Relaxed structures: amorphous SiO2/HfO2 with an oxide layer of 50% Na and 50% V

Each slab has the added oxide between SiO2 below and HfO2 above. Learned potentials melted, quenched and relaxed it. DFT then relaxed only its middle, for up to 12 steps.

A slab (Hf24Na4O108Si24V4), relaxed in r2SCAN:
164
Lattice="10.5 0 0 0 10.5 0 0 0 29" pbc="T T F"
O 8.34 2.939 5.107
O 9.342 5.638 5.347
O 2.795 9.296 5.538
O 4.373 0.968 5.695
O 0.444 3.66 5.706
O 0.24 7.899 5.671
Si 9.357 4.074 5.793
O 2.63 5.498 5.812
O 7.881 7.636 6.068
O 5.598 9.187 6.118
O 5.832 3.13 6.236
Si 9.432 7.019 6.214
Si 4.148 9.952 6.243
O 2.979 3.093 6.312
Si 1.805 4.212 6.437
O 5.072 6.774 6.405
Si 1.552 8.604 6.41
Si 4.413 2.364 6.544
Si 7.42 2.819 6.516
Si 6.339 7.835 6.682
Si 3.541 6.37 6.86
O 8.438 3.956 7.192
O 2.469 7.542 7.275
O 0.802 9.751 7.274
O 7.462 1.465 7.449
O 9.897 6.681 7.755
O 3.784 10.035 7.835
O 1.189 4.68 7.894
O 4.423 2.023 8.132
O 3.766 5.393 8.135
O 6.7 7.83 8.259
Si 0.62 0.262 8.513
O 9.77 1.144 8.5
O 1.883 1.278 8.514
Si 3.447 0.871 8.697
Si 0.252 5.694 8.755
Si 8.202 1.289 8.903
O 7.845 2.629 9.696
Si 4.173 5.485 9.716
O 5.742 5.862 9.746
O 9.686 4.989 9.769
O 1.074 6.622 9.772
Si 6.533 7.269 9.757
O 0.714 9.878 9.852
O 7.966 0.051 9.964
O 3.756 0.619 10.237
O 3.952 4.054 10.453
O 3.438 6.675 10.544
O 7.924 6.884 10.504
O 5.697 8.46 10.481
Si 8.817 5.599 11.009
Si 1.925 6.798 11.14
Si 7.545 2.849 11.266
Si 0.85 9.699 11.434
O 5.981 2.683 11.546
Si 8.291 0.013 11.584
O 7.995 4.338 11.612
O 1.491 8.259 11.741
Si 3.474 0.691 11.814
Si 4.603 3.482 11.842
Si 5.634 8.923 12.032
O 9.8 9.932 11.999
O 1.894 0.282 12.114
O 8.296 1.594 12.056
O 1.787 5.722 12.331
O 9.677 6.211 12.252
O 7.158 9.552 12.253
O 3.672 2.217 12.365
O 4.504 10.054 12.399
O 4.93 4.776 12.767
O 5.381 7.572 12.881
O 10.423 3.729 13.217
V 0.327 5.291 13.357
Si 5.666 6.051 13.529
Na 8.461 7.9 13.595
Na 10.043 1.623 13.843
O 7.196 5.926 13.822
O 8.304 10.474 14.413
O 2.428 4.334 14.611
O 10.487 5.802 14.917
O 4.771 6.204 14.929
O 2.651 8.183 14.878
Na 2.936 0.109 15.467
O 6.353 1.728 15.571
V 4.02 7.694 15.555
O 5.038 9.046 15.649
V 7.792 0.821 15.714
O 1.178 2.123 15.669
O 3.834 2.239 15.71
Na 8.287 5.034 15.664
V 2.481 3.322 15.834
O 8.983 2.018 15.99
O 7.358 10.238 17.08
Hf 5.287 2.362 17.232
O 1.392 4.06 17.272
O 3.95 4.091 17.347
O 6.551 4.089 17.263
O 4.059 7.322 17.349
O 1.972 10.203 17.253
Hf 0.011 2.347 17.379
O 9.353 4.138 17.441
O 6.636 7.301 17.434
O 1.448 7.353 17.5
O 9.446 7.388 17.483
O 4.614 0.429 17.633
O 9.886 0.373 17.694
Hf 5.613 9.14 17.736
Hf 5.474 5.674 17.846
Hf 0.211 5.742 17.855
Hf 0.393 9.084 17.916
O 6.951 1.999 18.634
O 1.673 2.041 18.747
Hf 2.937 0.344 18.879
Hf 8.234 0.374 18.939
Hf 7.965 3.823 18.904
Hf 2.739 3.812 19.001
Hf 2.776 7.381 19.044
Hf 8.07 7.392 18.978
O 4.165 2.282 19.339
O 1.647 5.594 19.298
O 6.911 5.599 19.269
O 4.22 9.022 19.333
O 6.949 9.185 19.256
O 9.388 2.249 19.351
O 4.195 5.695 19.427
O 9.445 5.707 19.449
O 9.453 9.086 19.445
O 1.66 9.11 19.463
O 3.037 0.4 21.088
O 8.288 0.4 21.078
O 3.037 3.899 21.087
O 8.289 3.898 21.077
O 3.039 7.398 21.088
O 8.29 7.398 21.077
O 0.315 0.394 21.279
O 5.563 0.394 21.282
O 0.316 3.896 21.278
O 5.563 3.894 21.282
O 0.317 7.396 21.276
O 5.564 7.393 21.281
Hf 4.45 2.145 21.574
Hf 9.702 2.145 21.562
Hf 4.45 5.644 21.574
Hf 9.702 5.645 21.562
Hf 4.452 9.144 21.573
Hf 9.703 9.144 21.562
Hf 1.786 0.393 22.67
Hf 7.039 0.393 22.664
Hf 1.785 3.894 22.67
Hf 7.039 3.893 22.664
Hf 1.785 7.394 22.669
Hf 7.039 7.393 22.663
O 3.08 2.148 23.047
O 8.332 2.147 23.035
O 3.08 5.644 23.046
O 8.332 5.646 23.033
O 3.08 9.147 23.044
O 8.332 9.146 23.032
O 0.639 2.144 23.09
O 5.893 2.143 23.095
O 0.638 5.645 23.092
O 5.892 5.644 23.095
O 0.638 9.143 23.092
O 5.892 9.143 23.095

A slab (Hf24Na4O108Si24V4), relaxed in r2SCAN:
164
Lattice="10.5 0 0 0 10.5 0 0 0 29" pbc="T T F"
O 6.88 1.986 5.245
O 9.453 3.037 5.234
O 0.9 5.006 5.338
O 8.8 5.603 5.459
O 7.811 8.13 5.48
O 8.746 0.333 5.618
O 3.539 5.602 5.636
O 6.226 5.941 5.738
Si 8.409 1.913 5.821
O 1.839 7.519 5.848
O 4.389 0.881 5.897
O 4.967 3.49 5.943
Si 9.922 4.499 5.854
Si 2.026 5.938 6.102
Si 7.684 6.596 6.081
O 2.057 10.131 6.149
Si 5.539 1.998 6.167
O 10.185 8.838 6.167
Si 8.664 9.329 6.228
Si 4.941 5.082 6.254
Si 1.22 8.806 6.591
Si 3.386 0.126 6.938
O 8.416 2.32 7.392
O 10.035 4.465 7.483
O 3.985 9.291 7.624
O 5.978 1.661 7.713
O 1.813 5.718 7.703
O 7.998 6.759 7.696
O 8.048 9.364 7.748
O 4.933 5.23 7.858
O 3.024 1.074 8.182
O 1.264 8.725 8.213
O 1.68 3.224 8.28
Si 0.859 4.606 8.397
O 5.887 7.891 8.407
Si 7.259 2.281 8.507
Si 7.469 8.053 8.547
Si 4.512 8.521 8.925
Si 2.854 2.38 9.072
O 6.747 3.716 9.113
Si 5.287 4.428 9.194
O 4.154 3.294 9.302
O 3.545 7.336 9.435
O 10.129 10.407 9.461
O 7.838 1.365 9.694
Si 0.732 9.226 9.675
O 0.442 4.959 9.908
O 7.781 8.177 10.098
O 4.848 9.529 10.137
Si 9.133 0.753 10.447
O 5.113 5.441 10.47
O 2.005 9.815 10.488
O 2.753 1.8 10.598
O 0.139 8.104 10.695
Si 3.87 6.477 10.774
O 9.997 1.919 11.131
O 2.624 5.555 11.157
Si 1.093 5.061 11.392
Si 2.522 0.456 11.491
Si 7.791 8.831 11.578
O 8.574 10.232 11.569
Si 4.798 9.133 11.712
O 4.231 7.605 11.896
O 1.212 3.611 12.08
O 6.326 9.069 12.225
O 0.264 6.091 12.314
Si 10.278 7.657 12.251
O 3.798 10.286 12.314
Na 3.89 3.502 12.439
O 8.622 7.725 12.423
Si 0.39 2.231 12.463
O 1.518 1.012 12.62
O 6.061 3.011 13.181
O 0.36 8.498 13.461
O 10.098 2.34 13.79
O 3.213 5.215 13.799
Na 7.277 6.672 14.196
V 6.325 3.136 14.79
Na 1.121 6.133 14.83
Na 2.522 10.186 15.024
O 7.382 4.463 15.155
O 6.273 8.706 15.189
V 3.904 5.084 15.286
O 4.683 3.537 15.417
O 5.127 6.356 15.444
O 9.255 6.814 15.385
Hf 10.055 8.794 15.431
O 9.867 0.242 15.512
O 6.762 1.644 15.522
O 0.031 4.291 15.499
Hf 0.023 2.208 15.785
O 1.857 1.513 16.139
O 1.295 8.471 16.136
V 5.39 7.921 16.282
Hf 9.029 5.048 16.373
O 2.675 5.224 16.4
O 3.872 8.643 16.544
O 8.483 8.868 16.92
O 8.9 2.725 16.952
Hf 7.343 1.639 17.481
O 0.977 3.287 17.778
O 6.314 7.509 17.766
O 6.271 3.181 17.885
O 6.28 10.226 17.901
Hf 2.273 8.708 18.022
O 0.878 10.243 17.982
Hf 2.006 1.59 18.188
O 9.347 5.788 18.192
O 1.519 6.803 18.207
Hf 2.162 4.749 18.41
V 7.739 9.082 18.361
O 3.421 0.125 18.465
O 8.509 0.307 18.728
O 3.323 2.999 18.901
O 4.098 5.382 18.884
O 3.89 8.294 19.33
O 8.964 8.425 19.442
Hf 5.193 3.505 19.499
Hf 10.444 6.741 19.505
Hf 5.29 6.84 19.549
Hf 5.023 10.2 19.539
Hf 10.276 10.281 19.623
O 0.971 1.358 19.98
O 5.902 1.547 19.961
O 1.01 8.609 19.965
O 6.395 8.662 20.018
O 1.079 5.147 20.055
O 6.327 5.122 20.076
O 5.06 3.318 21.683
O 10.31 3.313 21.675
O 5.06 6.818 21.682
O 10.308 6.816 21.675
O 5.062 10.32 21.683
O 10.311 10.318 21.679
O 2.34 3.319 21.87
O 7.589 3.32 21.877
O 2.34 6.817 21.875
O 7.59 6.821 21.882
O 2.341 10.317 21.874
O 7.591 10.322 21.877
Hf 1.226 1.567 22.156
Hf 6.475 1.571 22.166
Hf 1.228 5.066 22.157
Hf 6.478 5.07 22.167
Hf 1.228 8.567 22.158
Hf 6.478 8.572 22.165
Hf 3.811 3.317 23.266
Hf 9.065 3.317 23.264
Hf 3.814 6.817 23.267
Hf 9.067 6.818 23.266
Hf 3.813 10.317 23.266
Hf 9.065 10.32 23.265
O 5.111 1.568 23.642
O 10.363 1.568 23.635
O 5.112 5.069 23.641
O 10.363 5.066 23.632
O 5.111 8.567 23.638
O 10.364 8.563 23.634
O 2.668 1.57 23.682
O 7.92 1.571 23.691
O 2.668 5.067 23.687
O 7.922 5.069 23.693
O 2.669 8.568 23.688
O 7.921 8.574 23.692

A slab (Hf24Na4O108Si24V4), relaxed in r2SCAN:
164
Lattice="10.5 0 0 0 10.5 0 0 0 30" pbc="T T F"
O 8.882 0.385 5.44
O 0.942 1.291 5.533
O 3.593 0.827 5.667
O 0.524 9.231 5.662
O 6.196 0.616 5.752
O 0.556 6.672 5.894
Si 10.387 0.167 6.02
O 7.774 2.646 6.233
O 2.601 3.229 6.175
Si 7.65 1.052 6.286
Si 2.325 1.642 6.276
O 9.667 4.363 6.391
O 2.803 8.039 6.399
Si 1.197 8.036 6.515
O 5.389 7.23 6.582
Si 4.857 0.524 6.651
O 7.023 5.058 6.656
Si 8.195 3.984 7.012
O 4.294 5.002 6.987
Si 0.125 5.529 6.961
Si 5.708 5.776 7.244
Si 4.173 8.086 7.259
Si 2.924 4.26 7.39
O 4.696 9.592 7.352
O 10.269 0.291 7.63
O 1.544 5.079 7.621
O 7.701 0.554 7.838
O 2.305 1.253 7.879
O 4.858 1.587 7.908
O 9.619 6.216 8.054
O 0.794 8.129 8.112
O 8.791 8.791 8.534
Si 8.999 10.402 8.54
O 8.339 3.732 8.609
Si 3.509 1.893 8.786
O 3.242 3.494 8.795
O 5.988 5.991 8.831
O 3.883 7.493 8.753
Si 9.894 7.629 8.791
Si 4.911 6.806 9.785
O 9.603 0.551 9.905
Na 6.272 1.139 10.012
Si 8.663 3.76 10.18
O 3.764 1.321 10.262
O 9.994 7.411 10.383
O 10.105 3.05 10.499
O 5.674 8.015 10.457
O 8.529 5.268 10.717
O 7.458 9.963 10.76
O 7.527 2.874 10.946
O 4.06 5.995 10.891
Si 10.328 1.485 11.002
O 1.387 1.121 11.264
Si 9.047 6.617 11.429
Si 6.762 8.727 11.389
Si 2.962 1.07 11.707
O 7.781 7.514 11.91
O 3.467 10.09 12.177
O 1.796 6.615 12.328
O 9.515 1.322 12.407
Si 3.369 6.243 12.363
V 8.007 2.326 12.633
O 3.362 2.23 12.741
O 9.822 6.198 12.758
O 5.972 9.177 12.762
O 4.048 7.548 13.045
Si 4.392 9.133 13.148
O 6.878 1.343 13.187
O 3.593 4.876 13.177
Na 8.269 9.973 13.305
Si 0.666 6.725 13.499
O 8.29 3.584 13.662
Na 7.08 5.506 13.852
O 0.371 8.267 13.965
V 3.956 3.355 14.112
O 5.527 3.429 14.119
O 1.036 5.759 14.734
O 4.198 9.613 14.659
O 3.699 1.651 15.273
O 8.593 6.337 15.312
Si 0.032 9.091 15.364
O 8.985 9.622 15.41
O 1.089 10.264 15.577
Si 4.617 0.329 15.659
O 6.195 0.471 15.714
Na 9.15 3.315 15.746
O 3.514 4.218 15.689
O 0.925 2.751 15.766
Hf 1.513 4.57 16.244
O 0.12 7.893 16.512
Hf 1.989 1.249 16.582
V 9.44 6.595 16.656
Hf 7.654 10.237 16.908
O 3.923 0.028 17.135
O 8.259 1.773 17.069
O 10.2 5.07 17.16
O 6.271 8.838 17.547
O 5.679 2.979 17.743
Hf 4.232 4.363 17.734
O 2.458 5.62 17.737
O 5.496 5.843 17.731
O 2.591 2.921 17.816
O 8.329 7.288 17.785
O 8.015 4.143 18.137
V 7.284 2.603 18.235
O 1.272 0.577 18.32
O 9.077 9.979 18.324
O 6.614 0.725 18.616
Hf 6.386 7.159 18.834
Hf 5.105 10.037 18.816
O 10.448 2.808 18.978
O 0.005 6.489 19.394
O 2.149 8.103 19.413
Hf 9.572 4.637 19.53
Hf 9.797 0.965 19.585
O 4.736 8.124 19.552
Hf 9.276 8.165 19.552
O 3.693 4.462 19.727
Hf 2.077 6.168 19.653
O 3.685 0.784 19.795
Hf 1.953 2.75 19.766
O 8.028 2.43 19.936
O 7.928 6.15 19.962
O 7.408 8.812 20.038
Hf 1.937 9.958 19.952
O 0.013 9.54 20.188
O 1.082 4.484 20.311
O 1.048 1.213 20.715
O 5.571 6.222 21.03
O 5.547 2.758 21.117
O 5.484 9.858 21.16
O 8.941 0.805 21.543
O 8.995 4.404 21.526
O 3.086 6.306 21.605
O 9.027 7.89 21.62
Hf 4.561 1.073 21.724
O 3.079 2.76 21.668
Hf 4.56 4.481 21.657
Hf 4.621 7.998 21.69
O 3.059 9.619 21.7
Hf 7.467 2.715 21.966
Hf 7.467 6.218 21.965
Hf 7.467 9.716 21.969
O 6.577 0.966 22.591
O 0.552 2.706 22.622
O 6.579 4.466 22.584
O 0.551 6.211 22.625
O 6.576 7.966 22.593
O 0.551 9.71 22.634
Hf 9.989 0.964 23.338
Hf 9.991 4.464 23.326
Hf 9.989 7.964 23.334
O 3.629 0.962 23.512
O 3.631 4.466 23.51
O 3.633 7.964 23.522
Hf 2.303 2.711 23.559
Hf 2.304 6.212 23.561
Hf 2.304 9.71 23.564
O 8.775 2.713 23.685
O 8.773 6.208 23.681
O 8.772 9.71 23.691
O 1.264 0.964 24.407
O 1.264 4.459 24.398
O 1.263 7.958 24.406

A slab (Hf24Na4O108Si24V4), relaxed in r2SCAN:
164
Lattice="10.5 0 0 0 10.5 0 0 0 29" pbc="T T F"
O 8.595 2.858 5.204
O 0.786 3.398 5.38
O 10.207 0.818 5.468
O 5.875 2.416 5.526
O 2.65 5.409 5.543
O 3.262 2.797 5.679
O 1.741 9.798 5.745
Si 10.053 2.413 5.806
O 3.583 8.041 5.752
O 4.184 0.282 5.965
Si 7.246 3.088 6.105
Si 2.167 3.931 6.084
Si 4.482 1.883 6.21
O 9.866 8.601 6.163
O 5.073 6.066 6.317
Si 3.209 9.513 6.34
Si 0.245 10.005 6.279
O 7.181 4.684 6.388
Si 3.532 6.531 6.356
O 7.477 7.368 6.354
Si 6.567 6.095 6.891
Si 8.673 8.107 7.187
O 10.048 2.59 7.417
O 7.49 2.323 7.515
O 2.063 4.099 7.718
O 4.572 2.184 7.799
O 2.935 6.519 7.877
O 3.147 9.309 7.942
O 0.291 10.341 7.869
O 8.343 9.506 7.981
Si 8.811 2.454 8.437
O 6.499 6.269 8.512
O 8.938 7.068 8.456
Si 2.335 5.307 8.789
Si 9.527 10.202 8.879
Si 3.963 2.524 9.283
O 8.989 1.144 9.39
Si 3.172 10.042 9.421
O 2.974 1.19 9.451
O 8.851 3.718 9.458
Si 7.619 6.934 9.483
O 3.436 4.113 9.574
O 1.378 5.984 9.82
O 4.618 9.579 9.939
O 7.002 8.283 10.096
O 9.894 9.311 10.15
O 5.197 2.257 10.34
O 2.005 9.422 10.37
O 7.959 5.889 10.655
Si 8.839 4.553 10.857
Si 5.768 8.99 10.955
Si 0.647 9.104 11.178
Si 0.99 6.024 11.408
O 6.409 10.485 11.392
O 10.26 4.991 11.461
Si 5.448 1.289 11.628
O 0.625 7.571 11.708
Na 8.558 0.941 11.898
O 8.252 3.599 12.011
Na 4.715 5.862 12.068
O 5.22 8.04 12.067
O 4.045 0.925 12.312
O 2.193 5.46 12.284
O 0.278 10.128 12.359
O 6.274 2.095 12.767
O 3.435 3.36 13.194
V 7.114 3.498 13.377
O 6.206 4.801 13.433
O 9.934 1.837 13.521
O 1.924 1.214 13.623
Si 3.395 1.783 13.55
Si 0.464 0.603 13.677
Si 2.662 4.735 13.729
Na 4.572 7.84 14.261
O 3.623 5.754 14.437
O 1.382 4.21 14.571
O 9.298 5.427 14.555
O 7.872 3.016 14.845
Hf 10.022 3.594 14.835
O 8.209 8.37 14.847
O 4.133 1.454 14.94
O 0.333 10.104 14.97
O 5.833 10.03 15.118
O 0.95 7.261 15.357
O 3.364 9.418 15.59
Hf 9.56 7.005 15.686
Si 4.434 0.12 15.831
V 7.386 9.529 15.79
O 8.361 0.512 16.04
O 0.167 1.909 15.955
Hf 1.624 8.784 16.411
V 10.283 0.469 16.647
Na 2.826 5.358 16.596
O 9.43 3.767 16.805
Hf 7.835 2.429 16.969
O 6.227 3.387 17.05
O 10.05 8.931 17.078
O 6.983 8.785 17.155
O 1.426 0.214 17.349
O 4.59 0.558 17.351
O 6.925 6.022 17.59
O 9.696 6.363 17.559
O 4.857 7.767 18.145
O 9.689 1.087 18.216
O 1.856 7.987 18.176
O 1.385 4.408 18.287
O 4.189 4.604 18.327
O 7.2 1.126 18.494
V 6.525 7.289 18.586
Hf 10.02 4.651 18.678
Hf 6.05 4.334 18.778
O 8.165 3.514 18.995
Hf 10.026 7.971 19.054
O 8.025 7.966 19.191
Hf 1.329 0.914 19.293
Hf 4.589 0.895 19.325
O 2.846 2.226 19.455
Hf 3.495 8.154 19.524
O 2.867 10.136 19.553
Hf 2.823 4.426 19.673
Hf 8.522 1.674 19.783
O 0.047 2.597 19.941
O 5.573 2.695 19.931
O 5.989 6.177 19.893
O 10.496 6.211 19.927
O 0.187 9.746 19.924
O 2.859 6.336 20.02
O 5.35 9.684 19.98
O 4.162 0.966 21.567
O 9.412 0.972 21.561
O 4.158 4.469 21.564
O 9.406 4.471 21.562
O 4.16 7.969 21.567
O 9.409 7.963 21.564
O 1.437 0.964 21.763
O 6.689 0.966 21.753
O 1.435 4.466 21.767
O 6.685 4.466 21.755
O 1.437 7.96 21.765
O 6.687 7.966 21.755
Hf 0.323 2.715 22.048
Hf 5.571 2.715 22.045
Hf 5.571 6.216 22.044
Hf 0.324 9.713 22.048
Hf 5.571 9.716 22.049
Hf 0.321 6.213 22.054
Hf 8.158 0.966 23.144
Hf 8.155 4.465 23.146
Hf 8.156 7.964 23.146
Hf 2.908 0.963 23.152
Hf 2.909 4.463 23.153
Hf 2.909 7.962 23.154
O 4.202 2.715 23.518
O 9.45 2.718 23.517
O 4.205 6.216 23.521
O 9.45 6.215 23.526
O 4.202 9.718 23.524
O 9.45 9.718 23.515
O 1.76 2.714 23.579
O 7.008 2.715 23.572
O 1.762 6.213 23.585
O 7.009 6.216 23.57
O 1.76 9.712 23.577
O 7.01 9.716 23.572

A slab (Hf24Na4O108Si24V4), relaxed in r2SCAN:
164
Lattice="10.5 0 0 0 10.5 0 0 0 29" pbc="T T F"
O 2.804 2.815 5.275
O 8.186 3.61 5.256
O 5.684 2.677 5.423
O 4.209 0.537 5.486
O 9.304 6.249 5.513
O 7.726 0.898 5.64
O 0.268 4.088 5.596
O 0.856 7.983 5.698
Si 4.201 2.12 5.848
Si 7.235 2.443 5.931
Si 9.264 4.665 5.93
O 8.827 8.846 5.939
O 6.186 9.282 5.919
O 3.549 8.567 6.006
Si 1.425 3.113 6.167
Si 9.853 7.605 6.249
Si 4.667 9.713 6.307
Si 7.643 9.903 6.332
O 0.707 1.694 6.561
Si 2.077 8.446 6.681
O 1.689 9.894 7.286
O 4.124 2.274 7.454
O 8.797 4.752 7.484
O 7.365 2.613 7.553
O 1.978 3.761 7.552
Si 0.971 0.713 7.843
O 2.145 7.383 7.914
O 10.065 7.369 7.875
O 4.688 10.034 7.895
O 7.71 10.076 7.942
Si 2.926 2.761 8.421
Si 7.881 3.848 8.471
O 6.374 4.645 8.463
O 10.11 0.345 8.606
O 1.993 1.491 8.851
Si 0.854 7.152 8.879
Si 8.668 10.377 9.217
Na 5.688 2.662 9.419
Si 4.694 9.891 9.503
O 3.408 3.676 9.632
O 1.544 5.761 9.571
O 4.344 6.043 9.623
O 6.902 6.902 9.615
Si 5.926 5.622 9.683
O 8.313 3.812 9.977
O 8.585 8.974 10.017
Si 2.995 5.234 10.084
O 0.489 8.023 10.129
O 3.341 9.223 10.073
O 4.676 0.903 10.158
O 8.041 0.982 10.229
O 5.962 9.182 10.197
Si 7.235 8.214 10.504
O 6.195 4.721 11.012
Si 2.763 9.413 11.597
O 1.2 9.939 11.607
Si 7.689 4.315 11.682
O 2.984 5.082 11.703
Si 0.739 8.345 11.693
Si 4.731 1.026 11.818
Si 7.821 1.262 11.852
O 8.764 5.539 11.893
O 7.476 7.81 12.041
O 4.133 2.481 12.136
O 2.301 7.92 12.121
O 6.262 0.941 12.214
O 8.084 2.805 12.157
O 3.822 10.322 12.413
O 10.084 7.722 12.557
O 8.698 0.312 12.759
Si 8.667 6.929 12.764
V 3.272 3.818 12.882
O 6.953 4.573 13.316
O 1.837 3.312 13.428
O 5.307 6.782 13.768
O 0.391 1.011 13.895
Si 9.419 0.441 14.243
O 4.191 4.393 14.194
V 5.77 5.337 14.286
O 8.483 6.71 14.339
O 9.401 9.457 14.844
O 8.719 1.556 15.216
O 3.388 1.665 15.214
Hf 1.45 2.011 15.189
Na 8.956 4.502 15.46
Na 4.023 7.759 15.497
O 1.989 8.718 15.663
Hf 8.617 8.004 15.948
O 6.774 8.716 15.896
O 0.935 3.708 16.042
O 6.161 5.386 15.965
O 6.334 2.04 16.198
O 0.892 0.602 16.563
Hf 4.448 1.748 16.822
V 7.889 1.744 16.906
V 1.198 9.42 16.898
O 9.858 6.153 16.966
O 8.365 0.113 17.347
O 2.97 6.033 17.278
O 10.232 8.612 17.253
O 8.892 3.141 17.367
Hf 1.143 5.255 17.353
O 4.361 3.604 17.633
O 4.761 10.427 17.649
Hf 5.313 5.364 17.82
Hf 6.204 8.846 17.805
O 4.906 7.355 17.927
O 7.869 7.601 17.92
O 2.753 1.65 18.163
Na 0.456 2.102 18.173
O 2.209 9.245 18.359
O 7.244 1.867 18.69
O 1.431 3.977 18.829
O 6.769 4.744 18.881
O 1.131 6.781 18.941
Hf 9.583 7.125 18.925
Hf 3.071 7.194 19.155
Hf 3.526 0.083 19.322
Hf 8.415 0.111 19.439
Hf 3.215 3.428 19.359
Hf 8.293 3.587 19.355
O 6.754 9.662 19.474
O 4.064 5.361 19.678
O 9.43 5.272 19.763
O 9.607 8.964 19.839
O 4.392 1.832 19.945
O 9.532 1.864 19.883
O 4.173 8.779 19.9
O 3.068 0.106 21.501
O 8.319 0.099 21.502
O 3.065 3.594 21.498
O 8.316 3.602 21.501
O 3.07 7.1 21.497
O 8.318 7.099 21.503
O 0.345 0.099 21.699
O 5.598 0.1 21.692
O 0.343 3.6 21.697
O 5.594 3.598 21.695
O 0.346 7.098 21.691
O 5.596 7.1 21.698
Hf 4.479 1.848 21.985
Hf 9.731 1.849 21.985
Hf 4.483 5.349 21.981
Hf 9.73 5.349 21.986
Hf 9.732 8.848 21.986
Hf 4.484 8.851 21.983
Hf 1.818 0.099 23.087
Hf 7.067 0.099 23.085
Hf 1.817 3.598 23.084
Hf 7.064 3.598 23.085
Hf 1.818 7.097 23.08
Hf 7.068 7.098 23.088
O 0.669 1.85 23.513
O 5.918 1.848 23.511
O 3.11 1.85 23.461
O 8.359 1.851 23.456
O 3.112 5.348 23.451
O 5.92 5.349 23.51
O 0.671 5.351 23.511
O 8.361 5.351 23.46
O 0.671 8.846 23.511
O 8.362 8.849 23.459
O 3.112 8.851 23.453
O 5.92 8.852 23.513

A slab (Hf24Na4O108Si24V4), relaxed in r2SCAN:
164
Lattice="10.5 0 0 0 10.5 0 0 0 29" pbc="T T F"
O 7.322 1.73 5.276
O 6.641 9.567 5.355
O 9.236 10.458 5.384
O 7.495 7.1 5.542
O 0.609 8.67 5.5
O 7.77 4.581 5.593
O 1.306 0.767 5.744
Si 7.697 0.242 5.828
O 10.034 6.24 5.807
O 4.83 7.526 5.943
O 2.22 6.694 6.001
Si 0.179 10.134 6.039
Si 6.352 8.117 6.088
O 3.028 2.708 6.214
Si 7.357 3.101 6.182
Si 8.454 5.959 6.184
O 4.219 4.967 6.304
Si 0.727 7.261 6.301
Si 3.73 6.478 6.568
O 5.844 3.1 6.799
Si 1.938 1.7 6.916
Si 4.263 3.494 6.97
O 8.655 2.882 7.111
O 7.672 0.173 7.462
O 0.671 2.4 7.717
O 6.643 8.289 7.67
O 0.143 10.117 7.669
O 8.443 6.073 7.817
O 0.541 7.594 7.902
O 2.887 0.908 8.003
O 3.634 6.554 8.165
Si 9.725 2.888 8.298
Si 7.491 9.409 8.471
O 3.903 3.24 8.563
Si 0.024 8.908 8.75
O 10.012 4.357 8.933
O 8.908 8.835 9.018
Si 3.565 1.815 9.239
Si 9.054 5.603 9.248
O 9.116 1.863 9.39
O 6.547 9.649 9.733
O 4.967 1.212 9.77
Si 3.608 6.888 9.766
O 10.104 6.487 10.115
O 0.791 9.235 10.085
O 7.913 5.176 10.303
O 3.762 8.451 10.259
O 4.78 5.99 10.426
O 2.177 6.478 10.393
O 2.578 2.207 10.468
Si 5.969 0.305 10.67
Si 8.853 1.598 10.957
Si 0.834 5.896 11.029
O 7.357 0.975 11.23
O 1.069 4.297 11.216
O 10.181 0.788 11.458
O 6.127 3.883 11.501
Si 0.702 10.014 11.499
Si 2.317 3.323 11.636
Si 7.7 4.264 11.644
O 8.755 3.027 11.698
Si 4.984 5.035 11.727
Si 3.648 9.252 11.692
O 2.291 10.186 11.816
O 5.003 10.178 11.824
O 3.598 4.249 11.955
O 0.404 6.431 12.504
O 10.473 9.074 12.581
O 5.517 5.966 12.943
O 3.594 8.232 12.939
O 1.949 2.527 12.986
O 7.992 4.961 13.062
Si 10.156 7.655 13.257
O 8.593 7.484 13.571
Na 9.743 4.204 14.243
Hf 7.018 6.353 14.166
V 4.088 7.796 14.617
V 1.57 2.706 14.732
O 0.507 7.735 14.673
O 5.197 3.28 14.769
O 5.848 7.952 14.827
O 0.058 2.049 14.906
O 3.629 6.307 14.991
O 1.426 4.283 15.171
O 3.378 8.898 15.734
Na 5.715 10.25 15.728
Na 0.142 10.471 15.716
O 2.668 1.901 15.842
O 6.868 5.093 15.868
O 9.385 5.879 15.886
V 5.922 3.544 16.149
V 10.236 7.375 16.194
O 9.107 8.653 16.236
O 7.065 2.26 16.305
Na 2.654 5.445 16.818
O 1.231 7.474 17.19
O 4.519 3.237 17.412
O 1.686 0 17.626
Hf 8.303 5.351 17.642
O 4.275 0.009 17.681
O 9.399 3.498 17.681
O 6.991 10.422 17.693
O 9.473 0.224 17.806
Hf 3.005 1.591 17.753
O 4.044 7.149 17.783
Hf 2.93 8.798 17.819
Hf 8.142 1.776 18.043
O 7 6.938 18.027
O 9.464 7.056 18.04
Hf 8.152 8.788 18.217
O 6.905 4.092 18.31
O 1.434 2.084 18.976
O 1.36 5.231 18.978
Hf 0.363 0.109 19.226
Hf 5.352 7.143 19.223
Hf 5.587 0.018 19.265
Hf 5.352 3.466 19.311
Hf 0.145 3.645 19.284
Hf 0.478 6.987 19.315
O 6.674 1.778 19.428
O 1.496 8.737 19.413
O 6.669 8.827 19.615
O 4.112 1.788 19.667
O 4.563 5.293 19.748
O 9.312 5.261 19.72
O 4.15 8.873 19.689
O 9.456 8.957 19.747
O 9.449 1.84 19.769
O 0.102 0.071 21.4
O 5.352 0.071 21.389
O 0.101 3.569 21.396
O 5.349 3.574 21.39
O 0.103 7.075 21.395
O 5.351 7.071 21.388
O 2.824 0.075 21.582
O 8.077 0.072 21.59
O 2.82 3.572 21.581
O 8.075 3.573 21.589
O 2.825 7.073 21.589
O 8.073 7.075 21.584
Hf 3.94 1.824 21.869
Hf 9.192 1.823 21.881
Hf 3.938 5.322 21.871
Hf 9.188 5.325 21.875
Hf 3.941 8.824 21.869
Hf 9.192 8.822 21.88
Hf 1.359 0.072 22.981
Hf 6.604 0.071 22.976
Hf 1.354 3.571 22.979
Hf 6.601 3.572 22.976
Hf 1.354 7.072 22.98
Hf 6.601 7.072 22.974
O 5.308 1.825 23.343
O 0.056 5.326 23.348
O 5.304 5.323 23.346
O 5.308 8.823 23.343
O 0.06 1.823 23.357
O 2.504 1.822 23.398
O 7.749 1.822 23.402
O 2.498 5.318 23.4
O 7.746 5.325 23.399
O 0.062 8.821 23.355
O 2.505 8.825 23.399
O 7.75 8.82 23.402
